Relaxed crystal structures

SbB3O6 (C2), relaxed in r2SCAN+D4:
{"group": "C2", "cell": {"a": 7.949, "b": 4.439, "c": 6.128, "beta": 97.77}, "sites": [["Sb", "2b", 0, 0.465, 0.5], ["B", "2a", 0, -0.368, 0], ["B", "4c", 0.7802, -0.0239, 0.2102], ["O", "4c", 0.1027, 0.4309, 0.1646], ["O", "4c", 0.6149, 0.3093, -0.108], ["O", "4c", 0.8279, 0.1651, 0.3832]]}

GeSb2O6 (P312), relaxed in r2SCAN+D4:
{"group": "P312", "cell": {"a": 5.116, "c": 4.864}, "sites": [["Sb", "1a", 0, 0, 0], ["Ge", "1d", "1/3", "2/3", 0.5], ["Sb", "1f", "2/3", "1/3", 0.5], ["O", "6l", 0.3614, -0.0119, 0.2814]]}

SbAsO4 (C2/c), relaxed in r2SCAN+D4:
{"group": "C2/c", "cell": {"a": 11.492, "b": 4.572, "c": 5.121, "beta": 103.5}, "sites": [["As", "4c", 0.25, 0.25, 0], ["Sb", "4e", 0, 0.2604, 0.25], ["O", "8f", 0.1949, 0.0458, 0.6823], ["O", "8f", 0.0986, 0.4036, 0.9573]]}

SbAsO4 (C2/c), relaxed in r2SCAN+D4:
{"group": "I2/a", "cell": {"a": 4.737, "b": 11.779, "c": 5.32, "beta": 93.46}, "sites": [["Sb", "4e", 0.25, 0.642, 0], ["As", "4e", 0.25, 0.1259, 0], ["O", "8f", 0.5118, 0.2119, 0.1453], ["O", "8f", 0.3948, 0.4407, 0.2643]]}

WSb2O6 (P21/c), relaxed in r2SCAN+D4:
{"group": "P2_1/c", "cell": {"a": 9.31, "b": 4.887, "c": 5.507, "beta": 96.36}, "sites": [["W", "2a", 0, 0, 0], ["Sb", "4e", 0.3325, 0.5444, 0.1377], ["O", "4e", 0.0576, 0.2734, 0.781], ["O", "4e", 0.1872, 0.8496, 0.0173], ["O", "4e", 0.4357, 0.6822, 0.8596]]}

SbBO3 (P21), relaxed in r2SCAN+D4:
{"group": "P2_1", "cell": {"a": 6.783, "b": 4.217, "c": 5.718, "beta": 121.73}, "sites": [["Sb", "2a", 0.3821, 0, 0.7301], ["B", "2a", -0.1141, 0.9354, -0.0926], ["O", "2a", 0.4339, 0.5285, 0.8597], ["O", "2a", 0.0806, 0.1231, 0.0107], ["O", "2a", 0.3291, 0.5407, 0.2792]]}

GaSbO3 (R-3), relaxed in r2SCAN+D4:
{"group": "R-3", "cell": {"a": 5.008, "c": 20.343}, "sites": [["Sb", "6c", 0, 0, 0.1], ["Ga", "6c", 0, 0, 0.3333], ["O", "18f", 0.3459, -0.0004, 0.0535]]}

TiSb2O6 (P3), relaxed in r2SCAN+D4:
{"group": "P3", "cell": {"a": 5.233, "c": 4.988}, "sites": [["Sb", "1a", 0, 0, 0.085], ["Ti", "1b", "1/3", "2/3", 0.5625], ["Sb", "1c", "2/3", "1/3", 0.5175], ["O", "3d", 0.3421, 0.0046, 0.307], ["O", "3d", 0.0012, -0.3908, 0.7393]]}

TaSbO4 (C2/c), relaxed in r2SCAN+D4:
{"group": "C2/c", "cell": {"a": 12.146, "b": 4.947, "c": 5.516, "beta": 102.01}, "sites": [["Ta", "4c", 0.25, 0.25, 0], ["Sb", "4e", 0, 0.3024, 0.25], ["O", "8f", 0.1988, 0.0173, 0.7099], ["O", "8f", 0.0942, 0.4159, 0.9611]]}

USb2O6 (C2/m), relaxed in r2SCAN:
{"group": "C2/m", "cell": {"a": 13.633, "b": 3.997, "c": 5.22, "beta": 104.26}, "sites": [["U", "2a", 0, 0, 0], ["Sb", "4i", 0.6912, 0, 0.7452], ["O", "4i", 0.5691, 0, 0.8794], ["O", "4i", 0.197, 0, 0.9049], ["O", "4i", 0.0827, 0, 0.3296]]}
